Relaxed structures from a DFT study of an O vacancy near the interface of amorphous SiO2 on amorphous InGaZnO4 (model 2)

They can include metastable forms and reference structures, such as a clean host or a free molecule. Learned potentials proposed many of the starting structures, and made any amorphous part.

A reaction's end (Ga20H2In20O149Si35Zn20, charge +2), relaxed in r2SCAN:
246
Lattice="11 0 0 0 11 0 0 0 26.7144" pbc="T T T"
O 4.678 3.098 0.015
O 1.247 6.97 0.059
In 10.982 9.208 0.141
Zn 8.875 1.107 0.221
O 6.871 1.345 0.228
O 3.53 9.068 0.203
Zn 10.597 3.329 0.487
O 7.165 3.859 0.601
O 6.735 6.801 0.713
O 6.793 9.401 0.881
Zn 5.778 0.019 0.986
O 9.649 10.573 1.05
Ga 2.499 10.535 1.173
Zn 2.769 7.623 1.342
Zn 0.343 5.972 1.526
H 9.695 8.208 1.563
O 9.367 2.416 1.708
Zn 2.268 2.581 1.66
O 4.018 6.234 1.721
H 9.267 6.919 1.69
O 9.294 5.925 1.812
O 1.373 9.148 1.805
O 4.159 0.045 1.867
O 0.813 4.071 1.855
O 1.537 0.877 2.135
In 8.353 9.395 2.403
Zn 10.475 0.834 2.496
In 5.795 6.694 2.595
In 7.826 3.374 2.724
O 1.478 6.755 2.906
O 3.314 3.339 3.007
O 6.48 2.03 3.448
In 2.983 5.335 3.352
O 7.516 7.692 3.441
Ga 4.533 10.219 3.538
O 6.889 5.138 3.588
O 8.877 10.992 3.576
Ga 1.479 8.502 3.673
O 3.438 8.739 3.655
O 6.372 10.208 3.695
In 0.22 3.691 3.86
Ga 8.669 6.106 3.854
Zn 4.669 2.409 4.012
O 0.149 1.712 4.237
O 9.248 4.225 4.186
Zn 1.873 0.816 4.272
O 4.548 6.355 4.416
O 3.821 0.617 4.507
Ga 7.266 0.73 4.546
O 10.044 6.977 4.614
O 0.848 10.02 4.593
O 1.604 4.723 5.098
Zn 10.028 0.139 5.195
Zn 6.909 8.701 5.163
Ga 5.794 5.185 5.32
O 4.536 3.756 5.498
O 1.776 7.797 5.52
Ga 3.697 7.794 5.455
O 8.627 1.479 5.653
O 5.025 9.086 5.88
O 6.658 6.782 6.119
O 8.336 9.658 6.082
O 6.189 0.979 6.24
Ga 2.787 3.673 6.182
In 0.206 6.412 6.225
O 2.383 1.854 6.272
O 7.067 4.244 6.358
In 4.28 0.139 6.545
In 9.095 3.323 6.453
Ga 1.073 9.531 6.46
O 10.998 0.044 6.907
O 3.959 6.731 6.997
O 9.524 5.324 7.074
O 2.696 9.89 7.237
Zn 6.225 2.724 7.302
Ga 7.744 5.844 7.32
Zn 7.908 0.462 7.35
Ga 0.913 1.538 7.422
O 10.968 3.111 7.408
Zn 5.552 7.783 7.477
O 10.877 8.38 7.455
Ga 9.047 8.887 7.58
O 2.829 4.178 7.926
O 8.079 2.331 8.143
O 1.061 6.124 8.206
O 8.224 7.431 8.336
Ga 2.979 6.039 8.374
O 4.419 0.658 8.588
Zn 0.175 4.462 8.83
O 8.379 10.164 8.782
Zn 3.362 2.547 8.881
O 5.411 3.096 8.989
O 7.206 5.263 9.038
O 5.428 8.811 9.002
O 1.695 1.462 9.079
In 3.532 9.75 9.181
Ga 0.659 7.865 9.252
O 2.576 7.775 9.526
O 4.213 5.826 9.78
Ga 8.729 6.185 9.814
Ga 8.613 2.721 9.851
Ga 5.668 4.68 9.909
O 0.504 9.619 10.029
O 9.982 1.522 10.128
Zn 9.807 10.585 10.071
O 9.5 4.403 10.166
O 10.326 7.101 10.235
In 7 8.939 10.328
In 5.285 1.371 10.445
Ga 0.709 1.978 10.521
O 3.7 2.671 10.844
O 1.04 3.83 10.765
O 7.355 2.152 11.105
Ga 3.719 7.092 11.138
O 3.48 10.616 11.06
O 7.876 7.117 11.17
O 6.078 10.637 11.294
O 8.704 9.734 11.53
Ga 2.728 3.927 11.656
O 5.922 4.75 11.731
O 5.325 7.896 11.838
In 1.565 10.12 11.751
Zn 10.561 4.667 11.936
O 0.916 1.113 12.102
O 3.002 5.688 12.219
In 9.652 7.947 12.261
O 2.716 8.268 12.262
In 7.583 0.375 12.485
Zn 6.928 3.397 12.673
O 10.789 6.305 12.837
In 6.691 6.413 12.776
In 4.386 9.655 12.76
Zn 1.47 7.055 13.173
O 0.315 9.057 13.293
O 2.543 3.432 13.415
O 6.156 1.857 13.475
O 8.081 4.744 13.524
O 10.333 3.468 13.597
O 9 0.713 13.831
O 8.164 7.573 13.828
O 2.454 10.477 13.796
In 0.927 2.098 13.906
O 5.648 10.485 14.149
In 3.451 5.069 14.267
O 5.263 6.224 14.389
Si 1.146 9.848 14.485
Si 9.168 4.099 14.574
Si 5.608 0.995 14.748
O 0.177 0.069 14.982
O 2.166 6.506 15.07
Si 9.534 10.97 15.131
O 4.142 1.505 15.225
O 8.982 9.479 15.322
O 8.296 3.013 15.405
Si 8.165 8.098 15.36
O 4.021 8.239 15.613
O 1.632 2.458 15.742
Si 5.291 7.233 15.698
O 9.844 5.007 15.755
O 6.595 8.144 15.787
O 1.431 8.913 15.76
O 6.6 1.14 16.031
Si 3.158 2.386 16.14
O 3.87 3.96 16.14
Si 2.518 7.763 16.054
O 9.197 0.773 16.48
Si 7.992 1.841 16.47
O 8.851 7.223 16.512
O 5.078 6.206 16.936
Si 9.386 5.823 17.086
Si 4.646 4.725 17.406
O 2.542 7.5 17.633
O 3.17 1.913 17.673
O 5.916 3.866 17.817
O 8.23 5.05 17.918
O 7.986 2.398 17.98
O 10.545 6.159 18.166
O 0.75 0.737 18.438
Si 7.391 3.798 18.486
O 3.63 4.8 18.635
Si 2.025 1.731 18.792
Si 2.573 7.89 19.203
O 1.392 3.144 19.257
O 9.876 9.735 19.311
O 2.978 9.427 19.481
Si 10.86 0.019 19.6
Si 10.851 6.516 19.721
O 1.133 7.49 19.796
O 2.899 1.055 19.986
O 3.656 7.011 20.004
O 7.324 3.768 20.095
Si 3.782 5.418 20.131
O 9.909 1.091 20.392
O 0.104 5.106 20.506
O 9.697 7.384 20.481
Si 2.564 10.58 20.548
Si 1.248 3.962 20.642
O 5.226 5.171 20.736
Si 9.303 8.946 20.65
O 0.966 10.501 20.685
O 2.635 4.716 21.02
O 7.714 8.993 21.042
Si 6.503 4.418 21.32
Si 9.394 0.546 21.834
O 0.983 2.848 21.794
O 9.828 9.936 21.897
O 7.776 0.482 21.996
O 7.434 5.516 22.035
O 3.222 10.449 21.997
O 5.961 3.284 22.341
Si 7.262 9.949 22.298
O 5.674 9.809 22.419
O 10.038 1.489 22.979
Si 4.415 10.583 23.047
Si 0.465 2.231 23.172
O 4.893 1.088 23.386
O 9.601 4.901 23.367
Si 8.265 5.841 23.36
O 8.913 7.335 23.387
Si 5.33 2.612 23.639
O 7.863 9.636 23.799
O 1.39 1.174 24.017
O 3.957 3.33 24.209
O 0.483 3.442 24.253
O 0.88 5.994 24.369
Si 8.911 8.573 24.423
O 3.893 9.906 24.424
Si 10.746 4.841 24.471
O 7.382 5.556 24.665
O 6.433 2.758 24.841
O 3.114 7.364 24.938
O 10.333 9.089 24.939
Si 3.987 8.655 25.422
Si 2.015 6.311 25.475
O 5.561 8.247 25.483
Si 1.168 1.21 25.627
Si 3.425 3.463 25.719
O 8.208 8.008 25.829
O 2.731 4.904 25.948
O 10.125 4.842 26.014
O 10.705 1.7 26.136
O 2.307 2.327 26.25
O 1.512 10.768 26.282
Si 6.274 2.798 26.448
In 8.157 5.53 26.518
Si 6.754 8.163 26.539

A reaction's end (Ga20H2In20O149Si35Zn20, charge +2), relaxed in r2SCAN:
246
Lattice="11 0 0 0 11 0 0 0 26.7144" pbc="T T T"
O 6.875 1.258 0.127
O 3.555 9.042 0.151
Zn 8.948 0.934 0.262
Zn 10.599 3.35 0.595
O 7.166 3.757 0.583
O 6.78 6.793 0.724
H 10.371 7.204 0.656
Zn 5.663 10.975 0.739
O 6.664 9.353 0.9
H 9.801 7.567 0.999
O 9.632 10.247 1.06
Zn 2.701 7.54 1.217
Ga 2.518 10.526 1.172
O 9.401 2.25 1.706
Zn 2.22 2.587 1.714
O 4.018 6.23 1.689
O 4.176 0.048 1.832
O 1.382 9.161 1.772
O 9.072 5.404 1.97
O 0.778 4.06 2.062
O 1.538 0.856 2.151
Zn 10.935 5.929 2.385
Zn 10.52 0.744 2.536
In 8.123 9.51 2.457
In 5.779 6.679 2.575
In 7.909 3.38 2.653
O 1.553 6.806 2.836
O 3.385 3.328 2.971
In 2.966 5.301 3.29
O 7.548 7.691 3.412
O 6.549 2.073 3.486
Ga 4.573 10.254 3.499
O 8.892 0.033 3.568
O 6.822 5.118 3.633
Ga 1.577 8.542 3.627
O 3.496 8.772 3.676
O 6.402 10.224 3.748
Ga 8.561 5.998 3.767
Zn 4.726 2.426 3.995
In 0.171 3.559 4.037
Zn 1.912 0.78 4.311
O 0.164 1.584 4.319
O 9.174 4.027 4.34
O 10.212 6.606 4.287
O 4.516 6.335 4.405
O 3.864 0.627 4.502
Ga 7.297 0.785 4.593
O 0.875 9.984 4.593
O 1.614 4.696 5.11
Zn 10.004 0.021 5.239
Zn 6.919 8.669 5.2
Ga 5.771 5.18 5.329
O 4.549 3.724 5.526
O 1.791 7.761 5.489
Ga 3.719 7.774 5.454
O 8.652 1.386 5.766
O 5.054 9.062 5.911
O 8.477 9.515 5.977
O 6.656 6.784 6.115
Ga 2.806 3.654 6.193
In 0.24 6.366 6.167
O 6.2 0.979 6.277
O 2.383 1.836 6.278
O 7.032 4.259 6.407
In 4.303 0.114 6.545
In 9.048 3.322 6.462
Ga 1.1 9.492 6.457
O 0.027 10.988 6.938
O 9.52 5.377 6.997
O 3.973 6.703 6.998
O 2.728 9.844 7.223
Zn 6.182 2.739 7.32
Ga 7.74 5.854 7.325
Zn 7.915 0.513 7.431
Ga 0.893 1.523 7.409
O 10.95 3.107 7.385
O 10.894 8.324 7.419
Zn 5.546 7.769 7.499
Ga 9.07 8.864 7.569
O 2.826 4.155 7.941
O 8.053 2.377 8.178
O 1.071 6.101 8.194
Ga 2.986 6.021 8.378
O 8.217 7.438 8.353
O 4.411 0.65 8.593
O 8.393 10.162 8.738
Zn 0.215 4.434 8.829
Zn 3.351 2.521 8.892
O 5.399 3.09 9.024
O 5.428 8.804 9.019
O 1.674 1.459 9.071
O 7.215 5.265 9.052
Ga 0.667 7.839 9.235
In 3.528 9.739 9.184
O 2.58 7.758 9.524
O 4.223 5.819 9.786
Ga 8.738 6.184 9.822
Ga 8.617 2.734 9.878
Ga 5.68 4.679 9.924
O 0.514 9.605 10.007
Zn 9.816 10.573 10.048
O 9.976 1.514 10.123
O 9.516 4.405 10.167
O 10.331 7.103 10.232
In 6.987 8.918 10.353
In 5.276 1.362 10.462
Ga 0.706 1.967 10.526
O 1.043 3.821 10.767
O 3.67 2.631 10.86
O 7.359 2.153 11.124
Ga 3.724 7.085 11.143
O 3.481 10.602 11.064
O 7.884 7.106 11.184
O 6.081 10.634 11.305
O 8.705 9.73 11.507
Ga 2.732 3.918 11.661
O 5.921 4.744 11.747
In 1.56 10.11 11.744
O 5.33 7.892 11.847
Zn 10.568 4.661 11.944
O 0.907 1.101 12.107
O 3.008 5.679 12.223
In 9.657 7.947 12.262
O 2.716 8.259 12.265
In 7.593 0.375 12.485
Zn 6.925 3.392 12.695
O 10.793 6.303 12.836
In 6.699 6.407 12.792
In 4.38 9.65 12.776
Zn 1.477 7.041 13.177
O 0.308 9.063 13.285
O 2.543 3.429 13.421
O 6.158 1.847 13.486
O 8.087 4.741 13.531
O 10.335 3.46 13.602
O 9.001 0.71 13.838
O 8.17 7.584 13.831
O 2.45 10.475 13.794
In 0.934 2.09 13.914
O 5.642 10.478 14.165
In 3.459 5.06 14.276
O 5.268 6.22 14.396
Si 1.141 9.846 14.483
Si 9.173 4.095 14.582
Si 5.61 0.989 14.763
O 0.177 0.068 14.99
O 2.17 6.498 15.071
Si 9.533 10.976 15.145
O 4.146 1.503 15.239
O 8.98 9.486 15.338
O 8.294 3.017 15.417
Si 8.169 8.103 15.367
O 4.022 8.235 15.607
O 1.641 2.458 15.749
Si 5.294 7.232 15.703
O 1.427 8.902 15.75
O 9.854 5.006 15.755
O 6.598 8.142 15.791
O 6.603 1.141 16.044
Si 2.519 7.759 16.052
Si 3.165 2.387 16.155
O 3.882 3.96 16.151
O 9.2 0.787 16.49
Si 7.99 1.851 16.49
O 8.859 7.223 16.51
O 5.082 6.209 16.942
Si 9.394 5.823 17.085
Si 4.648 4.731 17.422
O 2.543 7.505 17.631
O 3.176 1.925 17.69
O 5.915 3.877 17.854
O 8.233 5.057 17.913
O 7.98 2.411 18
O 10.557 6.153 18.161
O 0.752 0.752 18.419
Si 7.397 3.817 18.512
O 3.623 4.817 18.641
Si 2.023 1.742 18.802
Si 2.565 7.903 19.2
O 1.392 3.156 19.269
O 9.86 9.748 19.266
O 2.975 9.439 19.472
Si 10.848 0.027 19.567
Si 10.849 6.526 19.717
O 1.12 7.513 19.786
O 2.882 1.058 20.001
O 3.64 7.027 20.012
O 7.353 3.824 20.123
Si 3.785 5.436 20.137
O 9.908 1.104 20.36
O 9.677 7.394 20.449
O 0.115 5.126 20.514
Si 2.539 10.578 20.546
Si 9.28 8.957 20.604
Si 1.254 3.977 20.654
O 5.246 5.218 20.717
O 0.941 10.491 20.654
O 2.649 4.721 21.03
O 7.687 9.013 20.973
Si 6.491 4.442 21.344
Si 9.385 0.552 21.798
O 0.98 2.867 21.806
O 7.765 0.506 21.935
O 9.8 9.938 21.854
O 3.156 10.433 22.012
O 7.377 5.501 22.161
Si 7.229 9.977 22.221
O 5.887 3.282 22.296
O 5.637 9.87 22.307
O 10.039 1.47 22.954
Si 4.391 10.597 23.01
Si 0.455 2.224 23.169
O 4.825 1.111 23.358
O 9.578 4.904 23.427
O 8.88 7.351 23.412
Si 8.25 5.85 23.459
Si 5.277 2.627 23.613
O 7.794 9.652 23.729
O 1.39 1.18 24.023
O 3.924 3.363 24.206
O 0.445 3.403 24.278
O 0.894 5.952 24.316
Si 8.869 8.637 24.389
O 3.959 9.907 24.408
Si 10.746 4.821 24.51
O 6.41 2.754 24.787
O 7.435 5.604 24.814
O 3.173 7.351 24.799
O 10.297 9.22 24.815
Si 2.03 6.361 25.389
O 5.586 8.189 25.447
Si 4.02 8.622 25.368
Si 1.183 1.259 25.633
Si 3.421 3.512 25.729
O 8.222 8.149 25.842
O 2.742 4.967 25.953
O 10.181 4.818 26.064
O 10.719 1.657 26.206
O 2.279 2.397 26.271
O 1.599 10.81 26.254
Si 6.279 2.737 26.397
Si 6.759 8.131 26.523
O 1.276 7.18 26.582
In 0.164 9.206 26.638
O 4.685 3.069 26.697
In 8.225 5.459 26.668

A reaction's end (Ga20H2In20O149Si35Zn20, charge +2), relaxed in r2SCAN:
246
Lattice="11 0 0 0 11 0 0 0 26.7144" pbc="T T T"
In 8.276 5.578 0.011
H 0.638 6.282 0.035
O 6.961 1.303 0.135
O 3.465 9.003 0.12
In 10.915 9.212 0.149
Zn 8.968 1.105 0.287
O 7.214 3.811 0.542
Zn 10.682 3.464 0.619
O 6.702 6.816 0.749
Zn 5.733 0.081 0.819
O 6.669 9.405 0.921
O 9.542 10.443 1.15
Ga 2.487 10.534 1.131
H 10.167 7.727 1.187
Zn 2.698 7.59 1.292
O 3.944 6.211 1.664
O 4.164 0.035 1.784
O 9.46 2.404 1.767
Zn 2.268 2.551 1.753
O 1.395 9.159 1.775
O 0.948 4.085 1.996
O 9.044 5.465 2.009
O 1.536 0.844 2.162
Zn 10.64 6.634 2.402
In 8.102 9.521 2.51
Zn 10.494 0.803 2.558
In 7.864 3.442 2.649
In 5.688 6.674 2.593
O 3.476 3.345 2.937
O 1.474 6.863 2.878
In 2.825 5.269 3.211
O 7.448 7.711 3.438
O 6.547 2.084 3.462
Ga 4.542 10.288 3.481
O 8.875 0.046 3.628
O 6.745 5.126 3.639
O 3.501 8.777 3.643
Ga 1.59 8.609 3.659
O 6.368 10.265 3.742
Ga 8.466 6.019 3.833
In 0.075 3.68 3.851
Zn 4.741 2.453 4.038
Zn 1.885 0.87 4.333
O 0.142 1.707 4.287
O 10.063 6.791 4.349
O 9.124 4.13 4.354
O 4.421 6.309 4.389
O 3.842 0.653 4.496
Ga 7.284 0.81 4.6
O 0.882 10.055 4.606
O 1.534 4.717 5.075
Zn 10.021 0.154 5.241
Zn 6.861 8.699 5.212
Ga 5.69 5.193 5.349
Ga 3.691 7.758 5.444
O 1.767 7.811 5.503
O 4.502 3.721 5.577
O 8.628 1.459 5.763
O 4.995 9.072 5.913
O 8.356 9.602 6.039
O 6.603 6.801 6.109
Ga 2.726 3.686 6.174
In 0.201 6.407 6.157
O 6.174 1.002 6.263
O 2.334 1.86 6.267
O 6.998 4.287 6.401
In 4.278 0.13 6.539
In 9.041 3.368 6.473
Ga 1.068 9.54 6.469
O 10.988 0.036 6.943
O 9.484 5.421 6.986
O 3.954 6.698 6.994
O 2.687 9.898 7.244
Zn 6.164 2.757 7.312
Ga 7.697 5.879 7.32
Zn 7.896 0.52 7.414
Ga 0.867 1.562 7.43
O 10.915 3.135 7.437
O 10.853 8.368 7.413
Zn 5.506 7.792 7.506
Ga 9.026 8.897 7.576
O 2.758 4.177 7.934
O 8.031 2.391 8.176
O 1.04 6.144 8.182
O 8.178 7.462 8.349
Ga 2.955 6.04 8.376
O 4.402 0.673 8.586
Zn 0.222 4.467 8.848
O 8.369 10.187 8.769
Zn 3.339 2.554 8.882
O 5.372 3.116 9.014
O 5.401 8.823 9.027
O 1.669 1.477 9.078
O 7.194 5.284 9.05
Ga 0.645 7.871 9.229
In 3.505 9.771 9.188
O 2.561 7.78 9.517
O 4.194 5.833 9.782
Ga 8.716 6.207 9.815
Ga 8.605 2.756 9.869
Ga 5.659 4.698 9.922
O 0.505 9.633 10.01
O 9.965 1.54 10.136
Zn 9.806 10.599 10.058
O 9.497 4.432 10.168
O 10.306 7.134 10.222
In 6.982 8.949 10.34
In 5.263 1.383 10.454
Ga 0.697 1.99 10.529
O 1.032 3.845 10.769
O 3.659 2.656 10.855
O 7.343 2.176 11.116
Ga 3.71 7.107 11.138
O 3.471 10.632 11.068
O 7.867 7.133 11.18
O 6.073 10.656 11.306
O 8.7 9.753 11.52
Ga 2.723 3.942 11.662
O 5.901 4.767 11.745
In 1.552 10.128 11.751
Zn 10.547 4.684 11.937
O 5.316 7.909 11.85
O 0.902 1.12 12.107
O 2.998 5.702 12.225
In 9.644 7.967 12.26
O 2.706 8.283 12.258
In 7.591 0.403 12.48
Zn 6.911 3.413 12.685
O 10.784 6.325 12.826
In 6.685 6.429 12.787
In 4.379 9.673 12.771
Zn 1.468 7.063 13.173
O 0.307 9.072 13.299
O 2.538 3.447 13.421
O 6.157 1.865 13.486
O 8.081 4.763 13.513
O 10.329 3.482 13.592
O 9.011 0.748 13.824
O 8.161 7.596 13.833
O 2.448 10.489 13.798
In 0.922 2.111 13.909
O 5.641 10.493 14.17
In 3.455 5.077 14.274
O 5.269 6.226 14.408
Si 1.142 9.86 14.492
Si 9.165 4.118 14.566
Si 5.609 1.006 14.762
O 0.174 0.08 14.993
Si 9.528 0.005 15.132
O 2.167 6.519 15.064
O 4.141 1.52 15.228
O 8.946 9.527 15.317
O 8.283 3.043 15.401
Si 8.173 8.123 15.365
O 4.03 8.242 15.626
O 1.629 2.47 15.745
O 9.85 5.028 15.739
Si 5.297 7.231 15.719
O 6.611 8.125 15.822
O 1.438 8.923 15.764
O 6.598 1.169 16.047
Si 3.154 2.395 16.145
Si 2.522 7.77 16.056
O 3.867 3.968 16.156
O 9.198 0.816 16.479
Si 7.989 1.88 16.48
O 8.923 7.274 16.499
O 5.07 6.208 16.956
Si 9.398 5.849 17.067
Si 4.638 4.728 17.429
O 2.539 7.485 17.631
O 3.166 1.914 17.675
O 5.907 3.875 17.859
O 8.194 5.111 17.858
O 8 2.455 17.986
O 10.551 6.123 18.171
O 0.753 0.723 18.432
Si 7.401 3.857 18.486
O 3.624 4.796 18.66
Si 2.025 1.719 18.795
Si 2.57 7.874 19.201
O 1.394 3.127 19.279
O 9.891 9.701 19.293
O 2.972 9.413 19.466
Si 10.86 10.998 19.588
Si 10.859 6.488 19.723
O 1.129 7.476 19.792
O 2.904 1.038 19.98
O 3.644 7.003 20.022
O 7.393 3.893 20.098
Si 3.786 5.41 20.157
O 9.894 1.063 20.367
O 0.12 5.09 20.521
O 9.701 7.35 20.48
Si 2.561 10.564 20.536
Si 9.311 8.914 20.631
Si 1.257 3.941 20.666
O 0.964 10.492 20.68
O 5.239 5.191 20.761
O 2.649 4.69 21.048
O 7.72 8.941 21.007
Si 6.519 4.435 21.342
Si 9.365 0.515 21.803
O 0.972 2.833 21.82
O 7.745 0.433 21.937
O 9.818 9.911 21.876
O 3.223 10.429 21.982
O 5.968 3.209 22.245
O 7.372 5.485 22.208
Si 7.25 9.895 22.256
O 5.662 9.696 22.354
O 9.992 1.464 22.951
Si 4.445 10.521 22.998
Si 0.422 2.191 23.176
O 5.017 0.991 23.324
O 9.613 4.906 23.417
Si 8.268 5.828 23.491
O 8.896 7.331 23.46
Si 5.397 2.527 23.564
O 7.835 9.63 23.771
O 1.326 1.127 24.031
O 3.995 3.178 24.136
O 1.021 5.871 24.205
O 0.426 3.371 24.287
O 3.911 9.896 24.394
Si 10.796 4.824 24.475
Si 8.883 8.604 24.451
O 6.511 2.737 24.745
O 3.246 7.311 24.78
O 7.492 5.561 24.862
O 10.313 9.146 24.925
Si 2.213 6.185 25.237
Si 4.018 8.63 25.367
O 5.592 8.257 25.466
Si 1.146 1.219 25.646
Si 3.502 3.336 25.657
O 2.893 4.827 25.808
O 8.208 8.111 25.897
O 10.311 4.971 26.059
O 10.727 1.748 26.24
O 2.341 2.283 26.23
O 1.458 10.76 26.287
Si 6.368 2.764 26.355
O 1.394 6.865 26.54
O 4.76 2.976 26.646
Si 6.736 8.166 26.573

A reaction's end (Ga20H2In20O149Si35Zn20, charge +2), relaxed in r2SCAN:
246
Lattice="11 0 0 0 11 0 0 0 26.7144" pbc="T T T"
O 6.872 1.26 0.126
O 3.553 9.045 0.152
Zn 8.945 0.937 0.261
Zn 10.596 3.353 0.595
O 7.164 3.758 0.581
O 6.777 6.795 0.723
H 10.367 7.207 0.657
Zn 5.66 10.977 0.737
O 6.661 9.355 0.9
H 9.8 7.57 1.004
O 9.63 10.25 1.061
Zn 2.698 7.542 1.217
Ga 2.516 10.528 1.172
O 9.398 2.253 1.706
Zn 2.217 2.59 1.713
O 4.015 6.233 1.689
O 4.174 0.052 1.832
O 1.379 9.163 1.772
O 9.069 5.406 1.969
O 0.775 4.063 2.062
O 1.536 0.859 2.151
Zn 10.932 5.931 2.385
Zn 10.517 0.747 2.535
In 8.12 9.514 2.456
In 5.777 6.683 2.575
In 7.906 3.383 2.652
O 1.55 6.809 2.836
O 3.382 3.33 2.971
In 2.963 5.304 3.29
O 7.545 7.694 3.412
O 6.547 2.077 3.487
Ga 4.57 10.257 3.498
O 8.889 0.036 3.568
O 6.82 5.121 3.632
Ga 1.575 8.545 3.627
O 3.493 8.775 3.677
O 6.4 10.227 3.748
Ga 8.558 6.001 3.766
Zn 4.723 2.429 3.994
In 0.168 3.561 4.035
Zn 1.91 0.782 4.309
O 0.161 1.587 4.32
O 9.172 4.029 4.34
O 10.209 6.608 4.286
O 4.514 6.338 4.405
O 3.861 0.629 4.502
Ga 7.294 0.788 4.593
O 0.873 9.986 4.593
O 1.611 4.698 5.11
Zn 10.002 0.024 5.239
Zn 6.917 8.671 5.2
Ga 5.768 5.183 5.328
O 4.546 3.727 5.525
O 1.789 7.763 5.488
Ga 3.717 7.777 5.453
O 8.649 1.389 5.766
O 5.052 9.065 5.912
O 8.475 9.517 5.977
O 6.654 6.787 6.115
Ga 2.803 3.657 6.193
In 0.237 6.368 6.166
O 6.197 0.982 6.277
O 2.382 1.839 6.279
O 7.03 4.262 6.407
In 4.299 0.117 6.545
In 9.045 3.325 6.461
Ga 1.098 9.494 6.456
O 0.025 10.991 6.938
O 9.517 5.379 6.997
O 3.97 6.706 6.999
O 2.726 9.846 7.223
Zn 6.18 2.741 7.32
Ga 7.737 5.856 7.325
Zn 7.913 0.515 7.431
Ga 0.891 1.526 7.409
O 10.948 3.109 7.385
O 10.892 8.326 7.419
Zn 5.544 7.771 7.499
Ga 9.067 8.867 7.569
O 2.824 4.158 7.941
O 8.051 2.38 8.178
O 1.068 6.103 8.193
Ga 2.984 6.023 8.378
O 8.214 7.44 8.353
O 4.408 0.652 8.593
O 8.39 10.165 8.738
Zn 0.212 4.436 8.829
Zn 3.348 2.523 8.891
O 5.396 3.091 9.024
O 5.425 8.806 9.02
O 1.671 1.461 9.071
O 7.213 5.267 9.051
Ga 0.665 7.841 9.235
In 3.525 9.741 9.184
O 2.577 7.76 9.524
O 4.221 5.822 9.785
Ga 8.735 6.186 9.822
Ga 8.614 2.737 9.878
Ga 5.678 4.681 9.924
O 0.512 9.607 10.007
Zn 9.814 10.575 10.048
O 9.974 1.516 10.124
O 9.513 4.407 10.167
O 10.328 7.105 10.232
In 6.984 8.919 10.354
In 5.273 1.364 10.462
Ga 0.703 1.969 10.526
O 1.04 3.823 10.767
O 3.668 2.634 10.86
O 7.357 2.155 11.124
Ga 3.722 7.087 11.144
O 3.479 10.604 11.064
O 7.882 7.107 11.184
O 6.079 10.636 11.306
O 8.703 9.732 11.507
Ga 2.729 3.921 11.662
O 5.919 4.746 11.747
In 1.558 10.112 11.744
O 5.328 7.894 11.848
Zn 10.566 4.664 11.943
O 0.905 1.103 12.107
O 3.006 5.681 12.223
In 9.654 7.949 12.262
O 2.715 8.261 12.265
In 7.591 0.378 12.485
Zn 6.922 3.394 12.695
O 10.791 6.305 12.836
In 6.697 6.408 12.792
In 4.378 9.652 12.778
Zn 1.475 7.043 13.177
O 0.306 9.065 13.285
O 2.541 3.43 13.421
O 6.154 1.849 13.486
O 8.085 4.744 13.529
O 10.333 3.463 13.602
O 9.001 0.714 13.837
O 8.168 7.586 13.832
O 2.448 10.477 13.794
In 0.931 2.092 13.914
O 5.64 10.48 14.166
In 3.457 5.061 14.277
O 5.266 6.22 14.397
Si 1.139 9.848 14.483
Si 9.171 4.097 14.581
Si 5.608 0.991 14.763
O 0.175 0.069 14.99
O 2.168 6.5 15.07
Si 9.53 10.98 15.144
O 4.144 1.504 15.24
O 8.973 9.492 15.337
O 8.29 3.02 15.414
Si 8.167 8.106 15.367
O 4.021 8.236 15.608
O 1.638 2.459 15.748
Si 5.292 7.232 15.704
O 9.85 5.008 15.756
O 6.598 8.14 15.794
O 1.426 8.904 15.75
O 6.601 1.143 16.045
Si 2.517 7.761 16.052
Si 3.162 2.388 16.155
O 3.877 3.961 16.151
O 9.199 0.792 16.489
Si 7.988 1.855 16.489
O 8.866 7.23 16.509
O 5.08 6.209 16.942
Si 9.39 5.826 17.085
Si 4.644 4.732 17.424
O 2.541 7.506 17.631
O 3.172 1.926 17.691
O 5.908 3.876 17.858
O 8.221 5.064 17.907
O 7.979 2.417 17.998
O 10.55 6.148 18.165
O 0.748 0.754 18.421
Si 7.392 3.821 18.511
O 3.617 4.821 18.641
Si 2.019 1.744 18.803
Si 2.561 7.905 19.199
O 1.389 3.158 19.27
O 9.856 9.749 19.268
O 2.97 9.442 19.47
Si 10.844 0.028 19.568
Si 10.845 6.527 19.719
O 1.114 7.517 19.783
O 2.879 1.06 20.002
O 3.633 7.03 20.015
O 7.352 3.829 20.122
Si 3.782 5.438 20.138
O 9.904 1.106 20.361
O 0.116 5.13 20.518
O 9.674 7.395 20.452
Si 2.535 10.579 20.546
Si 9.277 8.958 20.606
Si 1.254 3.978 20.655
O 5.245 5.223 20.713
O 0.937 10.493 20.655
O 2.65 4.719 21.033
O 7.684 9.015 20.975
Si 6.489 4.447 21.342
Si 9.381 0.554 21.799
O 0.978 2.868 21.807
O 7.761 0.508 21.936
O 9.797 9.94 21.856
O 3.153 10.431 22.012
O 7.375 5.506 22.16
Si 7.226 9.98 22.223
O 5.883 3.288 22.295
O 5.634 9.871 22.309
O 10.036 1.473 22.955
Si 4.387 10.6 23.01
Si 0.452 2.227 23.17
O 4.82 1.115 23.351
O 9.576 4.908 23.427
O 8.877 7.355 23.412
Si 8.248 5.854 23.459
Si 5.273 2.631 23.61
O 7.791 9.655 23.731
O 1.387 1.183 24.023
O 3.92 3.366 24.206
O 0.441 3.406 24.278
O 0.891 5.954 24.316
Si 8.867 8.64 24.389
O 3.957 9.914 24.41
Si 10.743 4.824 24.509
O 6.406 2.755 24.785
O 7.431 5.606 24.813
O 3.17 7.355 24.799
O 10.295 9.223 24.816
Si 2.027 6.364 25.388
O 5.583 8.193 25.447
Si 4.018 8.626 25.368
Si 1.181 1.261 25.633
Si 3.419 3.515 25.728
O 8.22 8.151 25.842
O 2.74 4.971 25.953
O 10.178 4.821 26.063
O 10.716 1.66 26.206
O 2.276 2.4 26.271
O 1.596 10.812 26.254
Si 6.276 2.739 26.395
Si 6.756 8.133 26.523
O 1.273 7.183 26.581
In 0.162 9.209 26.639
O 4.683 3.072 26.696
In 8.222 5.462 26.667
